Relaxed surfaces of InAlCl4 (P21/c)

Miller indices refer to the conventional cell with roughly a = 7.3 Å, b = 10.5 Å, c = 11.6 Å, beta = 126.4°. A slab's termination, or an adsorbate's site, needn't be the most stable one. Unless it was free, the lattice is the bulk crystal's, which may come from another functional.

A (001) slab (8 Al, 32 Cl and 8 In atoms), relaxed in r2SCAN:
48
Lattice="7.2598 0 0 0 10.5309 0 0 0 32.1194" pbc="T T F"
Cl 5.187 8.211 7.17
Cl 5.975 1.168 7.424
Cl 3.648 4.322 8.194
Cl 7.169 4.793 8.407
Al 5.436 9.904 8.454
In 2.519 7.301 8.734
In 0.965 2.022 9.528
Al 5.323 4.622 9.487
Cl 3.578 10.114 9.535
Cl 7.021 9.56 9.882
Cl 4.934 6.428 10.608
Cl 5.581 2.952 10.833
Cl 1.67 7.539 11.88
Cl 2.248 4.024 12.063
Cl 0.223 0.908 13.009
Cl 3.71 0.413 13.155
Al 1.876 5.82 13.166
In 6.131 8.448 13.182
In 4.9 3.153 14.176
Al 1.9 0.566 14.31
Cl 0.027 5.694 14.256
Cl 3.528 6.125 14.499
Cl 1.518 9.278 15.376
Cl 2.194 2.248 15.622
Cl 5.426 8.283 16.498
Cl 6.101 1.252 16.743
Cl 4.091 4.405 17.62
Al 5.719 9.965 17.809
Cl 0.333 4.837 17.863
In 2.72 7.378 17.944
In 1.489 2.083 18.937
Al 5.743 4.711 18.953
Cl 3.909 10.118 18.964
Cl 0.136 9.622 19.111
Cl 5.372 6.507 20.056
Cl 5.95 2.991 20.239
Cl 2.038 7.579 21.286
Cl 2.685 4.103 21.512
Cl 0.599 0.97 22.238
Cl 4.041 0.417 22.584
Al 2.296 5.908 22.633
In 6.655 8.508 22.591
In 5.101 3.23 23.385
Al 2.183 0.627 23.666
Cl 0.451 5.738 23.713
Cl 3.972 6.209 23.926
Cl 1.645 9.363 24.695
Cl 2.433 2.32 24.949

A (100) slab (8 Al, 32 Cl and 8 In atoms), relaxed in r2SCAN:
48
Lattice="10.5309 0 0 0 11.6331 0 0 0 25.5964" pbc="T T F"
In 1.89 4.827 7.575
In 3.375 10.644 7.575
Cl 6.041 0.556 8.072
Cl 9.755 6.373 8.072
Cl 2.426 1.838 8.539
Cl 2.839 7.655 8.539
Cl 4.702 4.804 8.8
Cl 0.563 10.62 8.8
Cl 9.461 2.138 9.131
Cl 6.335 7.955 9.131
Al 0.684 0.995 9.533
Al 4.581 6.812 9.533
Al 5.856 0.265 10.176
Al 9.94 6.081 10.176
Cl 1.168 4.846 10.479
Cl 4.098 10.663 10.479
Cl 8.196 5.139 11.009
Cl 7.6 10.955 11.009
Cl 5.631 2.127 11.224
Cl 10.165 7.944 11.224
Cl 1.025 1.018 11.655
Cl 4.24 6.834 11.655
In 8.593 2.127 12.349
In 7.203 7.943 12.349
In 3.328 3.69 13.247
In 1.938 9.507 13.247
Cl 6.291 4.799 13.941
Cl 9.505 10.615 13.941
Cl 0.366 3.69 14.372
Cl 4.9 9.506 14.372
Cl 2.931 0.678 14.587
Cl 2.335 6.494 14.587
Cl 6.433 0.97 15.117
Cl 9.363 6.787 15.117
Al 0.59 5.552 15.42
Al 4.675 11.368 15.42
Al 5.95 4.821 16.064
Al 9.847 10.638 16.064
Cl 4.196 3.678 16.466
Cl 1.07 9.495 16.466
Cl 9.968 1.013 16.797
Cl 5.829 6.83 16.797
Cl 7.692 3.978 17.057
Cl 8.104 9.795 17.057
Cl 0.775 5.26 17.525
Cl 4.49 11.077 17.525
In 7.156 0.989 18.021
In 8.64 6.806 18.021

A (12-1) slab (12 Al, 48 Cl and 12 In atoms), relaxed in r2SCAN with the first 30 atoms held:
72
Lattice="9.3727 0 0 -0.5573 17.9279 0 0 0 27.4811" pbc="T T F"
Cl 1.668 2.641 11.299
Cl 3.793 5.471 11.282
Cl 8.34 10.061 11.431
Cl 0.196 13.738 11.788
Cl 5.301 0.4 11.938
Cl 7.426 3.23 11.921
Cl 5.867 12.255 12.45
In 6.977 15.735 12.745
Cl 0.26 6.309 12.84
Al 6.38 1.802 13.147
Al 7.261 10.776 13.139
Cl 3.73 14.959 13.068
Cl 1.041 17.239 13.142
Cl 2.6 8.759 13.364
In 6.386 5.761 13.478
In 2.43 12.167 14.003
Cl 6.215 9.169 14.117
Cl 7.775 0.688 14.339
Al 1.554 7.151 14.342
Al 2.436 16.126 14.334
Cl 5.086 2.969 14.413
Cl 8.555 11.619 14.641
In 1.839 2.193 14.736
Cl 2.949 5.673 15.031
Cl 3.515 17.528 15.543
Cl 1.389 14.698 15.56
Cl 8.619 4.19 15.693
Cl 0.475 7.867 16.05
Cl 5.022 12.457 16.199
Cl 7.147 15.287 16.182
Cl 5.299 6.216 7.619
Cl -0.305 16.391 7.769
Cl 6.58 0.303 7.916
Cl 7.54 8.981 7.857
Cl 0.014 12.346 8.529
In 7.008 3.683 8.726
Cl 1.392 5.089 8.807
Cl 4.144 2.842 8.925
Al 6.275 7.609 8.911
Al 7.353 16.918 8.93
In 6.543 11.583 9.322
Cl 2.62 14.559 9.35
Cl 6.325 15.183 9.694
In 1.802 17.517 9.905
Al 2.747 4.023 10.072
Cl 4.889 8.796 10.059
Al 1.323 13.023 10.087
Cl 7.488 6.415 10.244
In 1.706 7.92 10.466
Cl 8.172 17.918 10.683
Cl 2.549 11.394 10.785
Cl 6.267 6.534 16.696
Cl 0.643 0.01 16.798
In 7.109 10.008 17.015
Cl 1.328 11.513 17.237
Al 7.493 4.905 17.394
Cl 3.926 9.131 17.422
Al 6.069 13.905 17.409
In 7.013 0.411 17.576
Cl 2.49 2.744 17.787
Cl 6.196 3.369 18.131
In 2.272 6.345 18.159
Al 1.463 1.01 18.551
Al 2.54 10.319 18.57
Cl 4.672 15.086 18.556
Cl 7.424 12.839 18.674
In 1.807 14.245 18.755
Cl 8.802 5.582 18.952
Cl 1.276 8.946 19.624
Cl 2.235 17.625 19.565
Cl 9.121 1.537 19.712
Cl 3.516 11.712 19.862

A (10-2) slab (8 Al, 32 Cl and 8 In atoms), relaxed in r2SCAN with the first 20 atoms held:
48
Lattice="10.5309 0 0 0 12.0738 0 0 0 24.0833" pbc="T T F"
Cl 4.376 2.856 10.022
Cl 0.889 8.893 10.022
Cl 2.289 0.052 10.197
Cl 2.977 6.089 10.197
Cl 6.49 5.541 10.567
Cl 9.307 11.578 10.567
Cl 10.106 3.723 11
Cl 5.69 9.76 11
In 7.359 2.21 11.282
In 8.437 8.247 11.282
In 2.094 2.156 12.802
In 3.171 8.192 12.802
Cl 4.841 0.643 13.083
Cl 0.425 6.679 13.083
Cl 4.041 4.862 13.516
Cl 1.224 10.899 13.516
Cl 7.554 4.314 13.887
Cl 8.242 10.351 13.887
Cl 9.642 1.51 14.061
Cl 6.154 7.547 14.061
Cl 4.795 5.225 7.429
Cl 0.47 11.262 7.429
In 3.3 0.763 7.523
In 1.966 6.8 7.523
Cl 1.219 3.575 7.845
Cl 4.046 9.612 7.845
Cl 8.253 2.922 8.229
Cl 7.543 8.959 8.229
Cl 6.142 0.141 8.557
Cl 9.654 6.178 8.557
Al 9.922 4.068 8.88
Al 5.874 10.105 8.88
Al 4.709 4.934 9.537
Al 0.557 10.97 9.537
Al 5.822 5.469 14.546
Al 9.974 11.506 14.546
Al 4.657 0.298 15.203
Al 0.609 6.335 15.203
Cl 0.877 4.225 15.526
Cl 4.389 10.262 15.526
Cl 2.988 1.444 15.854
Cl 2.278 7.481 15.854
Cl 6.484 0.791 16.239
Cl 9.312 6.828 16.239
In 8.565 3.603 16.56
In 7.231 9.64 16.56
Cl 5.736 5.178 16.654
Cl 10.06 11.215 16.654
